Relaxed surfaces of SiPdLi2 (F-43m)

Miller indices refer to the conventional cell with roughly a = 5.9 Å. A slab's termination, or an adsorbate's site, needn't be the most stable one. Unless it was free, the lattice is the bulk crystal's, which may come from another functional.

A (111) slab (10 Li, 5 Pd and 5 Si atoms), relaxed in r2SCAN with the first 10 atoms held:
20
Lattice="4.1774 0 0 -2.0887 3.6177 0 0 0 30.4813" pbc="T T F"
Pd 0 0 11.403
Si 0 2.412 12.256
Li 2.089 1.206 13.109
Li 0 0 13.962
Pd 0 2.412 14.814
Si 2.089 1.206 15.667
Li 0 0 16.52
Li 0 2.412 17.372
Pd 2.089 1.206 18.225
Si 0 0 19.078
Li 0 2.412 7.072
Pd 2.089 1.206 8.26
Si 0 0 8.681
Li 0 2.412 9.679
Li 2.089 1.206 10.667
Li 0 2.412 19.799
Li 2.089 1.206 20.758
Pd 0 0 21.775
Si 0 2.412 22.259
Li 2.089 1.206 23.383

A (331) slab (16 Li, 8 Pd and 8 Si atoms), relaxed in r2SCAN with the first 12 atoms held:
32
Lattice="4.1774 0 0 2.0887 9.1043 0 0 0 24.7837" pbc="T T F"
Si 4.177 6.708 10.528
Li 2.089 5.271 10.867
Li 4.177 3.833 11.206
Pd 2.089 2.396 11.545
Si 4.177 0.958 11.884
Li 4.177 8.625 12.222
Li 2.089 7.188 12.561
Pd 4.177 5.75 12.9
Si 2.089 4.313 13.239
Li 4.177 2.875 13.578
Li 2.089 1.438 13.917
Pd 0 0 14.255
Li 4.179 2.943 7.077
Pd 2.091 1.307 7.735
Si 4.181 0.113 7.919
Li 4.18 7.709 8.074
Li 2.09 6.059 8.252
Si 2.092 3.434 8.952
Pd 4.179 4.776 9.053
Li 4.179 2.018 9.542
Li 2.087 0.45 9.968
Pd 2.086 8.071 10.123
Si 4.18 7.722 14.639
Li 2.09 6.277 14.806
Li 4.177 4.668 15.168
Si 4.178 1.928 15.799
Pd 2.088 3.284 15.755
Li 2.089 0.609 16.423
Pd 4.178 6.476 16.736
Li 2.089 8.046 16.749
Si 2.089 5.354 17.102
Li 4.177 3.767 17.708

A (110) slab (14 Li, 7 Pd and 7 Si atoms), relaxed in r2SCAN:
28
Lattice="4.1774 0 0 0 5.9077 0 0 0 26.8121" pbc="T T F"
Li 0 2.8 6.924
Li 2.089 4.562 7.025
Si 0 0.144 7.247
Pd 2.089 1.331 7.417
Pd 0 4.408 9.068
Si 2.089 2.999 9.178
Li 0 1.546 9.315
Li 2.089 5.84 9.39
Li 0 3.005 11.28
Li 2.089 4.392 11.347
Si 0 5.875 11.315
Pd 2.089 1.49 11.356
Li 0 1.497 13.406
Si 2.089 2.98 13.406
Pd 0 4.42 13.406
Li 2.089 5.888 13.406
Pd 2.089 1.49 15.456
Li 0 3.005 15.532
Li 2.089 4.392 15.465
Si 0 5.875 15.497
Li 2.089 5.84 17.423
Li 0 1.546 17.498
Si 2.089 2.999 17.634
Pd 0 4.408 17.744
Pd 2.089 1.331 19.395
Si 0 0.144 19.565
Li 2.089 4.562 19.787
Li 0 2.8 19.888
